Relaxed point defects in AlGeTe (R-3m)

Each is one defect in a periodic cell, named by the atoms that it adds and removes. Nearby atoms may have rearranged, and its site needn't be the most stable one. Unless it was free, the lattice is the bulk crystal's, which may come from another functional.

One Al vacancy (Al27Ge28Te28, charge -1), relaxed in r2SCAN+rVV10:
83
Lattice="-8.1106 -7.024 0 2.0277 -10.536 0 -4.0553 -2.3413 23.7836" pbc="T T T"
Ge -4.053 -14.053 1.23
Ge -6.081 -10.541 1.238
Ge -2.026 -10.539 1.232
Ge -8.107 -7.029 1.238
Ge -4.056 -7.029 1.229
Ge 0.003 -7.027 1.233
Ge -2.027 -3.517 1.233
Ge -2.046 -5.849 2.049
Ge -6.097 -12.873 2.058
Ge -2.045 -12.872 2.051
Ge -4.071 -9.359 2.055
Ge -0.016 -9.359 2.054
Ge -6.096 -5.846 2.052
Ge -0.017 -2.338 2.057
Al -6.093 -12.882 4.522
Al -2.046 -12.902 4.512
Al -8.121 -9.376 4.521
Al -4.068 -9.369 4.519
Al -0.012 -9.372 4.518
Al -6.075 -5.856 4.514
Al -2.05 -5.848 4.512
Te -6.086 -15.23 5.773
Te -8.135 -11.718 5.789
Te -4.064 -11.713 5.785
Te -0.029 -11.723 5.772
Te -6.101 -8.192 5.787
Te -2.048 -8.186 5.776
Te -4.072 -4.689 5.818
Te 0.011 -9.358 9.14
Te -6.056 -12.904 9.32
Te -8.138 -9.364 9.314
Te -4.043 -9.323 9.319
Te -2.048 -13.072 9.974
Te -5.909 -5.76 9.974
Te -2.169 -5.731 9.952
Al -6.21 -15.246 10.639
Al 0.026 -11.574 10.629
Al -1.939 -8.276 10.627
Al -7.986 -11.681 10.675
Al -4.137 -11.599 10.676
Al -6.134 -8.302 10.68
Al -4.056 -4.687 11.93
Al -8.066 -18.626 13.159
Al -6.207 -15.241 13.163
Al -7.987 -11.678 13.201
Al -4.147 -11.624 13.207
Al -6.104 -8.332 13.21
Al -1.95 -8.306 13.157
Te -3.915 -14.164 13.895
Te -4.032 -6.836 13.879
Te -2.203 -3.602 13.88
Te -8.145 -14.025 14.511
Te -2.046 -10.577 14.517
Te -8.084 -7.028 14.511
Te -6.094 -10.545 14.7
Te -6.061 -15.209 18.014
Te -8.107 -11.701 18.026
Te -4.035 -11.719 18.025
Te -10.118 -8.201 18.015
Te -6.053 -8.182 18.028
Te -2.016 -8.192 18.013
Te -4.038 -4.677 17.981
Al -4.034 -14.057 19.284
Al -8.102 -14.046 19.281
Al -10.144 -10.537 19.286
Al -6.072 -10.533 19.279
Al -2.014 -10.535 19.277
Al -8.099 -7.016 19.278
Al -4.036 -7.001 19.284
Ge -10.122 -17.57 21.74
Ge -8.094 -14.055 21.745
Ge -4.036 -14.061 21.746
Ge -10.127 -10.548 21.748
Ge -6.065 -10.544 21.742
Ge -8.097 -7.034 21.741
Ge -4.041 -7.028 21.747
Ge -8.115 -16.388 22.561
Ge -10.141 -12.877 22.569
Ge -6.081 -12.875 22.561
Ge -2.031 -12.876 22.568
Ge -8.113 -9.366 22.559
Ge -4.055 -9.362 22.561
Ge -6.089 -5.853 22.565

One Al vacancy (Al27Ge28Te28, charge -3), relaxed in r2SCAN+rVV10:
83
Lattice="-8.1106 -7.024 0 2.0277 -10.536 0 -4.0553 -2.3413 23.7836" pbc="T T T"
Ge -4.046 -14.061 1.129
Ge -4.051 -7.026 1.134
Ge -2.02 -3.522 1.13
Ge -2.026 -10.551 1.165
Ge -6.074 -10.543 1.167
Ge -8.109 -7.031 1.153
Ge -0.001 -7.028 1.166
Ge -6.089 -12.88 1.979
Ge -2.038 -12.888 1.977
Ge -4.066 -9.353 1.981
Ge -0.016 -9.363 1.984
Ge -6.097 -5.852 1.974
Ge -2.049 -5.846 1.983
Ge -0.015 -2.339 1.977
Al -6.088 -12.886 4.431
Al -2.037 -12.889 4.429
Al -8.112 -9.371 4.428
Al -4.06 -9.368 4.433
Al -0.01 -9.37 4.438
Al -6.093 -5.867 4.426
Al -2.036 -5.864 4.432
Te -6.095 -15.227 5.732
Te -8.128 -11.712 5.727
Te -4.067 -11.712 5.73
Te -0.012 -11.714 5.725
Te -6.091 -8.201 5.74
Te -2.042 -8.201 5.742
Te -4.072 -4.695 5.727
Te -6.083 -12.873 9.429
Te -2.022 -12.863 9.433
Te -8.108 -9.355 9.433
Te -4.054 -9.358 9.431
Te -6.077 -5.846 9.446
Te -2.024 -5.844 9.422
Te 0.006 -9.354 9.45
Al -6.082 -15.205 10.744
Al -8.117 -11.698 10.727
Al -4.063 -11.699 10.729
Al -0.002 -11.699 10.739
Al -6.087 -8.189 10.738
Al -2.039 -8.18 10.731
Al -4.053 -4.669 10.732
Al -6.08 -15.235 13.296
Al -8.114 -11.724 13.276
Al -4.053 -11.716 13.279
Al -10.139 -8.2 13.29
Al -6.085 -8.2 13.29
Al -2.036 -8.206 13.28
Al -4.052 -4.693 13.282
Te -8.123 -14.061 14.558
Te -4.06 -14.054 14.562
Te -10.142 -10.543 14.559
Te -6.094 -10.545 14.553
Te -2.036 -10.545 14.565
Te -8.12 -7.038 14.575
Te -4.064 -7.032 14.569
Te -6.064 -15.246 17.994
Te -4.039 -11.683 18.042
Te -1.982 -8.173 18.045
Te -4.037 -4.676 18.048
Te -8.106 -11.667 18.054
Te -10.052 -8.128 18.076
Te -6.117 -8.133 18.069
Al -7.999 -14.056 19.219
Al -4.128 -14.069 19.21
Al -1.952 -10.566 19.228
Al -10.149 -10.425 19.238
Al -6.062 -10.432 19.233
Al -4.088 -7.064 19.233
Ge -8.085 -7.045 21.273
Ge -10.12 -17.55 21.701
Ge -8.09 -14.08 21.694
Ge -4.04 -14.081 21.687
Ge -10.103 -10.54 21.707
Ge -6.099 -10.541 21.705
Ge -4.046 -7.015 21.704
Ge -8.029 -16.446 22.447
Ge -6.166 -5.905 22.448
Ge -10.126 -12.88 22.493
Ge -6.08 -12.881 22.488
Ge -2.037 -12.877 22.479
Ge -4.07 -9.362 22.491
Ge -8.122 -9.267 22.457

One Al vacancy (Al27Ge28Te28, charge -2, atomic moments summing to 0.5 μB), relaxed in r2SCAN+rVV10:
83
Lattice="-8.1106 -7.024 0 2.0277 -10.536 0 -4.0553 -2.3413 23.7836" pbc="T T T"
Ge -4.048 -14.059 1.148
Ge -4.05 -7.032 1.148
Ge -2.028 -3.524 1.136
Ge -6.08 -10.55 1.176
Ge -2.023 -10.546 1.171
Ge -8.11 -7.034 1.171
Ge 0.001 -7.033 1.175
Ge -6.096 -12.882 1.998
Ge -2.039 -12.884 1.98
Ge -4.069 -9.365 1.992
Ge -0.016 -9.365 2.002
Ge -6.093 -5.851 1.977
Ge -2.047 -5.848 1.982
Ge -0.018 -2.344 1.988
Al -2.038 -12.89 4.438
Al -8.126 -9.375 4.442
Al -4.064 -9.372 4.445
Al -6.091 -5.86 4.435
Al -2.042 -5.857 4.44
Al -6.092 -12.887 4.451
Al -0.009 -9.374 4.454
Te -6.094 -15.229 5.737
Te -8.131 -11.713 5.735
Te -4.067 -11.715 5.731
Te -0.021 -11.719 5.735
Te -6.1 -8.2 5.726
Te -2.044 -8.197 5.734
Te -4.074 -4.69 5.734
Te -6.077 -12.874 9.422
Te -2.023 -12.868 9.419
Te -8.106 -9.356 9.416
Te -4.056 -9.357 9.417
Te 0.006 -9.357 9.415
Te -6.079 -5.846 9.421
Te -2.026 -5.846 9.41
Al -6.087 -15.213 10.718
Al -8.116 -11.698 10.706
Al -4.058 -11.696 10.713
Al -0.002 -11.696 10.712
Al -6.089 -8.185 10.716
Al -2.032 -8.185 10.706
Al -4.056 -4.673 10.71
Al -6.083 -15.233 13.27
Al -8.111 -11.713 13.256
Al -4.053 -11.712 13.261
Al -10.13 -8.196 13.263
Al -6.091 -8.198 13.267
Al -2.027 -8.197 13.255
Al -4.051 -4.687 13.258
Te -8.117 -14.051 14.536
Te -4.061 -14.054 14.535
Te -10.143 -10.537 14.535
Te -6.091 -10.541 14.534
Te -2.031 -10.538 14.533
Te -4.064 -7.029 14.533
Te -8.119 -7.029 14.556
Te -8.107 -11.662 18.044
Te -4.029 -11.684 18.016
Te -1.97 -8.179 18.035
Te -4.037 -4.685 18.036
Te -6.056 -15.32 18.09
Te -6.176 -8.1 18.138
Te -9.966 -8.082 18.199
Al -4.116 -14.061 19.191
Al -7.997 -14.05 19.201
Al -1.949 -10.568 19.213
Al -10.153 -10.428 19.22
Al -6.056 -10.433 19.201
Al -4.087 -7.073 19.207
Ge -8.105 -7.041 21.591
Ge -10.14 -17.559 21.684
Ge -4.032 -14.053 21.669
Ge -8.095 -14.05 21.675
Ge -10.133 -10.558 21.688
Ge -6.071 -10.558 21.675
Ge -4.03 -7.039 21.679
Ge -6.096 -5.863 22.446
Ge -8.105 -16.394 22.462
Ge -10.141 -12.884 22.507
Ge -6.08 -12.885 22.501
Ge -2.03 -12.871 22.502
Ge -8.118 -9.359 22.462
Ge -4.073 -9.368 22.508

One Ge vacancy (Al28Ge27Te28, charge -2), loosely relaxed in r2SCAN+rVV10:
83
Lattice="-8.1106 -7.024 0 2.0277 -10.536 0 -4.0553 -2.3413 23.7836" pbc="T T T"
Ge -4.024 -14.078 1.012
Ge -4.045 -7.006 1.018
Ge -2.063 -3.544 0.985
Ge -6.082 -10.551 1.215
Ge -2.027 -10.566 1.157
Ge -8.096 -7.027 1.154
Ge -0.014 -7.027 1.16
Ge -6.065 -12.916 1.929
Ge -2.042 -12.913 1.921
Ge -4.059 -9.325 1.924
Ge -6.068 -5.841 1.92
Ge -2.067 -5.833 1.923
Ge -0.07 -2.359 1.904
Ge -0.019 -9.367 1.968
Al -6.071 -12.912 4.378
Al -2.041 -12.911 4.378
Al -8.17 -9.386 4.358
Al -0.014 -9.369 4.417
Al -4.057 -9.338 4.373
Al -6.073 -5.845 4.377
Al -2.062 -5.844 4.381
Te -8.119 -11.726 5.647
Te -4.065 -11.696 5.646
Te -6.13 -8.205 5.627
Te -6.084 -15.235 5.695
Te -0.037 -11.723 5.687
Te -2.049 -8.178 5.692
Te -4.074 -4.688 5.721
Te -6.079 -12.873 9.379
Te -2.025 -12.864 9.38
Te -8.106 -9.357 9.354
Te -4.059 -9.351 9.373
Te -0.002 -9.354 9.354
Te -6.083 -5.841 9.358
Te -2.027 -5.844 9.374
Al -6.093 -15.22 10.661
Al -8.116 -11.692 10.661
Al -4.062 -11.69 10.668
Al 0.006 -11.689 10.654
Al -6.099 -8.176 10.659
Al -2.032 -8.186 10.664
Al -4.066 -4.673 10.664
Al -6.09 -15.242 13.217
Al -8.11 -11.705 13.215
Al -4.061 -11.712 13.22
Al -10.114 -8.193 13.207
Al -6.102 -8.185 13.215
Al -2.03 -8.198 13.219
Al -4.063 -4.687 13.219
Te -4.077 -14.058 14.497
Te -8.116 -14.048 14.495
Te -10.149 -10.532 14.491
Te -6.094 -10.524 14.495
Te -2.022 -10.55 14.483
Te -8.121 -7.026 14.539
Te -4.073 -7.031 14.497
Te -4.013 -11.674 17.935
Te -8.089 -11.655 18.01
Te -1.975 -8.192 18.003
Te -4.043 -4.671 18.012
Te -6.051 -15.39 18.382
Te -6.242 -8.053 18.453
Te -9.873 -8.037 18.574
Al -8.057 -13.997 19.26
Al -4.065 -13.989 19.25
Al -10.154 -10.522 19.295
Al -6.022 -10.509 19.262
Al -2.022 -10.543 19.278
Al -4.006 -7.043 19.271
Al -8.123 -7.077 21.072
Ge -10.182 -17.519 21.72
Ge -8.134 -14.031 21.712
Ge -3.977 -14.036 21.699
Ge -10.126 -10.608 21.74
Ge -6.078 -10.626 21.711
Ge -3.996 -7.017 21.72
Ge -8.051 -16.425 22.304
Ge -8.113 -9.316 22.309
Ge -6.15 -5.9 22.261
Ge -6.065 -12.933 22.497
Ge -2.003 -12.839 22.493
Ge -4.112 -9.361 22.501
Ge -10.141 -12.892 22.579

One Ge vacancy (Al28Ge27Te28, charge -1, atomic moments summing to 0.6 μB), loosely relaxed in r2SCAN+rVV10:
83
Lattice="-8.1106 -7.024 0 2.0277 -10.536 0 -4.0553 -2.3413 23.7836" pbc="T T T"
Ge -4.019 -14.073 0.998
Ge -4.045 -6.977 1.016
Ge -2.066 -3.54 0.994
Ge -2.025 -10.551 1.169
Ge -6.079 -10.535 1.246
Ge -8.097 -7.02 1.171
Ge -0.012 -7.015 1.168
Ge -6.054 -12.915 1.927
Ge -2.042 -12.912 1.922
Ge -4.046 -9.303 1.93
Ge -6.066 -5.83 1.931
Ge -2.06 -5.828 1.943
Ge -0.068 -2.354 1.92
Ge -0.015 -9.359 1.977
Al -6.065 -12.912 4.381
Al -2.036 -12.908 4.384
Al -8.172 -9.385 4.376
Al -0.012 -9.365 4.431
Al -4.047 -9.323 4.385
Al -6.071 -5.842 4.392
Al -2.056 -5.841 4.403
Te -8.108 -11.725 5.646
Te -4.061 -11.688 5.629
Te -6.126 -8.205 5.625
Te -6.082 -15.23 5.694
Te -0.038 -11.719 5.688
Te -2.041 -8.173 5.702
Te -4.073 -4.682 5.72
Te -8.107 -9.357 9.345
Te -6.085 -12.868 9.368
Te -2.025 -12.862 9.376
Te -4.061 -9.356 9.371
Te -0.004 -9.353 9.356
Te -6.08 -5.846 9.357
Te -2.025 -5.839 9.37
Al -6.09 -15.216 10.648
Al 0.007 -11.691 10.648
Al -8.116 -11.687 10.656
Al -4.066 -11.696 10.661
Al -6.101 -8.18 10.653
Al -2.036 -8.182 10.656
Al -4.065 -4.671 10.657
Al -6.094 -15.247 13.202
Al -8.11 -11.707 13.209
Al -4.058 -11.705 13.212
Al -10.123 -8.189 13.202
Al -6.101 -8.181 13.208
Al -2.027 -8.201 13.21
Al -4.064 -4.689 13.211
Te -8.113 -14.052 14.487
Te -4.083 -14.055 14.478
Te -10.15 -10.53 14.481
Te -6.094 -10.522 14.486
Te -2.025 -10.544 14.487
Te -8.125 -7.028 14.528
Te -4.067 -7.031 14.489
Te -4.031 -11.708 17.918
Te -8.078 -11.694 17.992
Te -2.001 -8.216 17.986
Te -4.037 -4.667 17.992
Te -6.255 -8.06 18.487
Te -6.073 -15.481 18.558
Te -9.873 -8.057 18.584
Al -8.114 -14.012 19.274
Al -4.047 -14.003 19.256
Al -10.138 -10.56 19.284
Al -2.046 -10.561 19.266
Al -6.027 -10.536 19.251
Al -4.002 -7.031 19.263
Al -8.148 -7.004 20.849
Ge -10.185 -17.528 21.707
Ge -8.156 -14.038 21.723
Ge -4.004 -14.035 21.704
Ge -10.123 -10.577 21.733
Ge -6.073 -10.595 21.701
Ge -3.991 -6.997 21.712
Ge -8.017 -16.475 22.295
Ge -8.082 -9.259 22.311
Ge -6.158 -5.939 22.286
Ge -6.082 -12.939 22.517
Ge -2.001 -12.86 22.52
Ge -4.088 -9.361 22.517
Ge -10.123 -12.874 22.62

One Te vacancy (Al28Ge28Te27, charge -2), loosely relaxed in r2SCAN+rVV10:
83
Lattice="-8.1106 -7.024 0 2.0277 -10.536 0 -4.0553 -2.3413 23.7836" pbc="T T T"
Ge -4.036 -14.051 1.223
Ge -4.023 -7.014 1.201
Ge -6.061 -10.535 1.294
Ge -2.004 -10.538 1.277
Ge 0.018 -7.026 1.263
Ge -2.022 -3.514 1.304
Ge -8.017 -6.981 1.366
Ge -6.087 -12.882 2.09
Ge -2.063 -12.862 2.098
Ge 0.007 -9.357 2.093
Ge -4.045 -9.331 2.075
Ge -2.024 -5.87 2.089
Ge 0.004 -2.321 2.104
Ge -5.965 -5.789 2.175
Al -2.441 -13.299 4.537
Al -2.579 -5.929 4.53
Al -6.281 -12.949 4.57
Al -0.003 -9.475 4.562
Al -8.137 -9.341 4.579
Al -4.111 -9.342 4.553
Al -5.225 -5.355 4.566
Te -5.984 -15.332 5.659
Te -0.238 -11.906 5.667
Te -6.075 -8.012 5.695
Te -0.287 -4.718 5.687
Te -4.242 -11.7 5.751
Te -2.021 -8.267 5.783
Te -8.107 -9.359 9.245
Te -6.104 -12.871 9.259
Te -2.035 -12.883 9.274
Te -4.058 -9.363 9.273
Te 0.003 -9.363 9.265
Te -6.067 -5.832 9.276
Te -2.045 -5.839 9.277
Al -6.091 -15.205 10.542
Al -8.127 -11.688 10.545
Al -4.079 -11.709 10.542
Al -0.001 -11.707 10.537
Al -6.094 -8.184 10.538
Al -2.035 -8.19 10.543
Al -4.063 -4.669 10.58
Al -6.085 -15.228 13.093
Al -8.117 -11.715 13.098
Al -4.061 -11.719 13.094
Al -10.138 -8.211 13.089
Al -6.086 -8.204 13.09
Al -2.027 -8.209 13.091
Al -4.059 -4.687 13.124
Te -8.122 -14.06 14.387
Te -4.075 -14.052 14.399
Te -10.144 -10.539 14.404
Te -6.095 -10.542 14.386
Te -2.035 -10.55 14.381
Te -8.121 -7.035 14.383
Te -4.063 -7.041 14.387
Te -8.081 -11.689 18.02
Te -4.014 -11.712 18.007
Te -10.094 -8.179 18.027
Te -6.041 -8.175 18.028
Te -1.991 -8.182 18.039
Te -4.028 -4.673 18.034
Te -6.034 -15.186 18.061
Al -8.085 -14.02 19.321
Al -10.119 -10.523 19.317
Al -6.041 -10.528 19.294
Al -2.004 -10.536 19.306
Al -8.075 -7.004 19.323
Al -4.025 -7.011 19.334
Al -4.007 -14.022 19.361
Ge -6.041 -10.545 21.744
Ge -10.11 -17.571 21.757
Ge -8.081 -14.036 21.769
Ge -3.993 -14.035 21.827
Ge -10.114 -10.538 21.772
Ge -8.076 -7.015 21.773
Ge -4.025 -7.023 21.791
Ge -8.088 -9.365 22.547
Ge -8.114 -16.374 22.562
Ge -10.125 -12.867 22.615
Ge -6.069 -12.864 22.601
Ge -4.041 -9.367 22.588
Ge -6.069 -5.841 22.63
Ge -1.979 -12.845 22.669

One Te vacancy (Al28Ge28Te27, charge -1, atomic moments summing to 0.4 μB), relaxed in r2SCAN+rVV10:
83
Lattice="-8.1106 -7.024 0 2.0277 -10.536 0 -4.0553 -2.3413 23.7836" pbc="T T T"
Ge -4.053 -14.051 1.208
Ge -4.045 -7.025 1.208
Ge -6.071 -10.539 1.279
Ge -2.013 -10.548 1.278
Ge -8.043 -6.993 1.339
Ge -0.002 -7.024 1.29
Ge -2.024 -3.509 1.276
Ge -6.093 -12.877 2.084
Ge -2.066 -12.888 2.074
Ge -0.003 -9.364 2.088
Ge -4.052 -9.348 2.068
Ge -6.004 -5.796 2.133
Ge -2.064 -5.85 2.08
Ge -0.002 -2.322 2.09
Al -2.298 -13.284 4.522
Al -4.049 -9.384 4.534
Al 0.004 -9.447 4.548
Al -2.483 -5.813 4.54
Al -5.397 -5.434 4.549
Al -6.228 -12.934 4.554
Al -8.1 -9.31 4.554
Te -5.955 -15.318 5.68
Te -0.189 -11.888 5.692
Te -5.996 -8.023 5.69
Te -0.205 -4.676 5.712
Te -4.159 -11.758 5.757
Te -2.021 -8.202 5.772
Te -6.104 -12.873 9.267
Te -2.033 -12.888 9.282
Te -8.107 -9.358 9.259
Te -4.061 -9.367 9.278
Te 0 -9.363 9.277
Te -6.068 -5.836 9.282
Te -2.047 -5.838 9.276
Al -8.129 -11.692 10.549
Al -4.078 -11.711 10.548
Al -0.004 -11.708 10.546
Al -6.092 -8.185 10.549
Al -2.04 -8.187 10.547
Al -6.09 -15.208 10.55
Al -4.064 -4.675 10.586
Al -6.09 -15.228 13.101
Al -8.119 -11.713 13.102
Al -4.063 -11.713 13.099
Al -10.143 -8.205 13.098
Al -6.085 -8.202 13.1
Al -2.031 -8.209 13.097
Al -4.059 -4.689 13.13
Te -8.127 -14.056 14.388
Te -4.077 -14.049 14.393
Te -10.144 -10.536 14.404
Te -6.097 -10.541 14.388
Te -2.039 -10.547 14.388
Te -8.122 -7.034 14.387
Te -4.063 -7.041 14.394
Te -8.088 -11.691 18.028
Te -4.025 -11.708 18.018
Te -10.11 -8.183 18.047
Te -6.051 -8.189 18.044
Te -1.997 -8.186 18.041
Te -4.032 -4.678 18.037
Te -6.043 -15.195 18.061
Al -8.091 -14.024 19.315
Al -4.015 -14.026 19.345
Al -10.125 -10.53 19.317
Al -6.052 -10.539 19.309
Al -2.019 -10.531 19.314
Al -8.084 -7.009 19.321
Al -4.03 -7.017 19.326
Ge -10.131 -17.565 21.77
Ge -8.09 -14.037 21.767
Ge -4.006 -14.038 21.812
Ge -10.125 -10.541 21.773
Ge -6.052 -10.548 21.765
Ge -8.087 -7.022 21.773
Ge -4.034 -7.029 21.785
Ge -8.124 -16.374 22.552
Ge -10.136 -12.871 22.605
Ge -6.074 -12.875 22.602
Ge -8.103 -9.368 22.553
Ge -4.061 -9.36 22.609
Ge -6.076 -5.843 22.606
Ge -1.995 -12.848 22.65

One interstitial Al atom (Al29Ge28Te28, charge +3), relaxed in r2SCAN+rVV10:
85
Lattice="-8.1106 -7.024 0 2.0277 -10.536 0 -4.0553 -2.3413 23.7836" pbc="T T T"
Ge -2.063 -10.561 1.138
Ge -8.079 -7.048 1.139
Ge -0.007 -6.997 1.139
Ge -4.043 -14.048 1.204
Ge -6.081 -10.546 1.218
Ge -4.061 -7.026 1.192
Ge -2.02 -3.525 1.207
Ge -0.019 -9.366 1.766
Ge -6.101 -12.894 1.99
Ge -2.027 -12.866 1.996
Ge -4.063 -9.353 1.994
Ge -2.048 -5.866 1.998
Ge -6.109 -5.843 1.986
Ge -0.024 -2.328 2
Al -0.036 -9.372 4.159
Al -2.147 -12.925 4.457
Al -6.156 -12.794 4.45
Al -8.035 -9.361 4.468
Al -4.118 -9.438 4.459
Al -6.011 -5.931 4.451
Al -2.035 -5.754 4.46
Te -6.17 -15.271 5.594
Te -0.039 -11.632 5.622
Te -1.981 -8.222 5.636
Te -8.147 -11.669 5.798
Te -4.119 -11.737 5.783
Te -6.063 -8.202 5.809
Te -4.081 -4.685 5.797
Al 0.009 -9.362 7.276
Te -6.081 -12.876 9.333
Te -2.021 -12.863 9.327
Te -8.115 -9.357 9.329
Te -6.086 -5.847 9.344
Te -2.02 -5.846 9.338
Te -4.058 -9.356 9.35
Te -8.108 -16.378 9.942
Al -8.11 -11.702 10.646
Al -4.054 -11.699 10.645
Al -4.059 -4.668 10.641
Al -6.105 -8.187 10.651
Al -5.874 -15.082 10.779
Al -2.242 -8.059 10.771
Al -2.031 -1.409 10.77
Al -8.111 -11.706 13.204
Al -4.06 -11.725 13.202
Al -6.074 -8.204 13.205
Al -4.057 -4.685 13.221
Al -6.029 -15.201 13.309
Al -10.148 -8.261 13.304
Al -2.068 -8.173 13.301
Te -8.11 -14.044 14.48
Te -4.019 -14.02 14.547
Te -10.139 -10.597 14.539
Te -6.088 -10.542 14.464
Te -2.049 -10.543 14.48
Te -8.116 -7.043 14.476
Te -4.104 -7.01 14.531
Te -6.067 -15.227 18.007
Te -8.082 -11.716 17.989
Te -4.032 -11.712 18.022
Te -10.116 -8.199 18.025
Te -6.07 -8.195 18.017
Te -2.023 -8.207 17.995
Te -4.037 -4.675 18.006
Al -8.115 -14.058 19.232
Al -10.108 -10.554 19.245
Al -4.043 -7.013 19.242
Al -4.049 -14.057 19.259
Al -6.073 -10.541 19.252
Al -2.011 -10.538 19.264
Al -8.097 -7.023 19.266
Ge -10.122 -17.571 21.734
Ge -8.122 -14.075 21.698
Ge -4.049 -14.067 21.728
Ge -10.105 -10.563 21.711
Ge -6.074 -10.548 21.716
Ge -8.096 -7.039 21.732
Ge -4.046 -7.014 21.708
Ge -8.111 -16.394 22.519
Ge -10.145 -12.885 22.519
Ge -6.116 -12.894 22.472
Ge -2.014 -12.898 22.474
Ge -8.113 -9.37 22.518
Ge -4.064 -9.346 22.475
Ge -6.091 -5.859 22.525

One interstitial Al atom (Al29Ge28Te28, charge -1), relaxed in r2SCAN+rVV10:
85
Lattice="-8.1106 -7.024 0 2.0277 -10.536 0 -4.0553 -2.3413 23.7836" pbc="T T T"
Ge -4.047 -14.057 1.223
Ge -6.077 -10.549 1.224
Ge -2.022 -10.547 1.22
Ge -8.102 -7.041 1.214
Ge -4.052 -7.036 1.223
Ge 0.009 -7.037 1.215
Ge -2.023 -3.526 1.214
Ge -6.095 -12.88 2.043
Ge -2.036 -12.877 2.041
Ge -4.066 -9.366 2.043
Ge -0.007 -9.37 2.031
Ge -6.098 -5.852 2.036
Ge -2.037 -5.856 2.033
Ge -0.016 -2.346 2.036
Al -6.101 -12.884 4.504
Al -2.021 -12.889 4.501
Al -8.128 -9.372 4.494
Al -4.053 -9.36 4.503
Al 0.001 -9.371 4.491
Al -6.089 -5.853 4.495
Al -2.026 -5.856 4.492
Te -4.064 -11.712 5.746
Te -6.106 -8.195 5.748
Te -6.095 -15.226 5.769
Te -8.13 -11.703 5.774
Te -0.01 -11.702 5.774
Te -2.021 -8.189 5.761
Te -4.061 -4.694 5.763
Te -4.008 -9.183 9.032
Te -6.127 -12.813 9.22
Te -1.98 -12.814 9.226
Te -6.094 -5.833 9.258
Te -8.068 -9.313 9.392
Te -8.046 -16.244 9.538
Te -2.116 -5.707 9.53
Al -4.062 -11.518 10.316
Al -8.085 -11.669 10.645
Al -0.011 -11.658 10.61
Al -5.957 -8.162 10.592
Al -2.128 -8.138 10.637
Al -5.845 -15.045 10.713
Al -4.356 -4.496 10.744
Al -4.104 -13.498 12.18
Al -4.092 -10.565 12.719
Al -5.823 -8.422 13.143
Al -10.18 -8.337 13.136
Al -8.036 -11.86 13.181
Al -2.269 -8.438 13.165
Al -6.072 -15.37 13.306
Al -4.111 -4.877 13.324
Te -8.077 -7.258 14.317
Te -8.201 -14.232 14.376
Te -10.114 -10.682 14.405
Te -2.047 -10.764 14.481
Te -6.091 -10.71 14.547
Te -4.088 -14.255 14.726
Te -4.056 -7.157 14.665
Te -6.079 -15.242 18.007
Te -8.096 -11.734 17.995
Te -4.041 -11.722 18.02
Te -10.126 -8.218 17.991
Te -6.08 -8.217 18.021
Te -2.011 -8.22 18.006
Te -4.037 -4.7 18.027
Al -8.107 -14.065 19.274
Al -4.056 -14.066 19.272
Al -6.084 -10.559 19.275
Al -2.012 -10.557 19.273
Al -10.117 -10.55 19.271
Al -8.116 -7.044 19.273
Al -4.046 -7.05 19.273
Ge -10.119 -17.58 21.731
Ge -8.096 -14.067 21.734
Ge -4.043 -14.07 21.73
Ge -10.12 -10.559 21.732
Ge -6.072 -10.557 21.734
Ge -8.1 -7.048 21.732
Ge -4.041 -7.045 21.733
Ge -2.03 -12.888 22.545
Ge -4.058 -9.377 22.546
Ge -6.089 -5.864 22.546
Ge -8.113 -16.398 22.555
Ge -10.141 -12.888 22.553
Ge -6.086 -12.887 22.551
Ge -8.114 -9.376 22.555

One interstitial Al atom (Al29Ge28Te28, charge -3), relaxed in r2SCAN+rVV10:
85
Lattice="-8.1106 -7.024 0 2.0277 -10.536 0 -4.0553 -2.3413 23.7836" pbc="T T T"
Ge -2.085 -10.596 1.053
Ge -6.082 -10.503 1.14
Ge -3.96 -7.065 1.082
Ge -2.021 -3.529 1.226
Ge -4.046 -14.116 1.263
Ge 0.033 -7.077 1.303
Ge -8.113 -6.984 1.296
Ge -2.052 -12.876 2.011
Ge -4.046 -9.37 1.963
Ge -2.017 -5.867 2.036
Ge -0.013 -2.321 2.024
Ge -6.074 -12.783 2.138
Ge -0.184 -9.471 2.134
Ge -5.93 -5.955 2.128
Al -6.122 -15.182 3.296
Al -4.082 -9.29 4.434
Al -2.04 -12.784 4.485
Al -8.129 -9.297 4.488
Al -2.078 -5.806 4.5
Al 0.107 -9.145 4.634
Al -6.242 -5.671 4.621
Al -6.127 -12.969 4.686
Te -4.074 -11.603 5.744
Te -6.11 -8.119 5.743
Te -8.181 -11.63 5.778
Te -0.009 -11.603 5.752
Te -2.095 -8.121 5.783
Te -4.097 -4.579 5.778
Te -6.074 -15.05 6.477
Te -2.038 -12.853 9.335
Te -4.055 -9.337 9.333
Te -2.008 -5.822 9.348
Te -6.091 -12.803 9.391
Te -0.01 -9.355 9.35
Te -8.119 -9.32 9.365
Te -6.061 -5.841 9.367
Al -6.088 -15.189 10.594
Al -4.049 -11.661 10.648
Al -0.038 -11.688 10.645
Al -6.076 -8.179 10.645
Al -2.042 -8.174 10.626
Al -4.038 -4.655 10.634
Al -8.13 -11.647 10.661
Al -6.084 -15.254 13.131
Al -8.126 -11.722 13.197
Al -4.049 -11.728 13.182
Al -10.166 -8.24 13.179
Al -6.073 -8.234 13.178
Al -2.036 -8.237 13.162
Al -4.047 -4.706 13.173
Te -8.117 -14.09 14.433
Te -4.073 -14.089 14.443
Te -8.128 -7.054 14.431
Te -10.156 -10.567 14.503
Te -6.091 -10.571 14.479
Te -2.037 -10.562 14.483
Te -4.06 -7.055 14.46
Te -3.989 -11.769 17.929
Te -2.04 -8.258 17.924
Te -10.093 -8.202 17.934
Te -6.042 -15.24 17.989
Te -8.081 -11.744 17.985
Te -6.066 -8.22 17.958
Te -4.012 -4.728 17.982
Al -8.141 -14.108 19.209
Al -6.008 -10.58 19.204
Al -2 -10.577 19.247
Al -10.114 -10.53 19.239
Al -4.009 -14.077 19.269
Al -8.091 -7.051 19.256
Al -4.035 -7.077 19.261
Ge -8.145 -14.129 21.641
Ge -6.006 -10.596 21.637
Ge -10.115 -17.596 21.704
Ge -4.009 -14.083 21.723
Ge -10.134 -10.532 21.678
Ge -8.089 -7.059 21.708
Ge -4.045 -7.084 21.715
Ge -6.13 -12.94 22.402
Ge -8.051 -9.423 22.427
Ge -10.148 -12.875 22.461
Ge -6.078 -5.878 22.542
Ge -8.115 -16.432 22.563
Ge -2.023 -12.871 22.594
Ge -4.034 -9.413 22.584
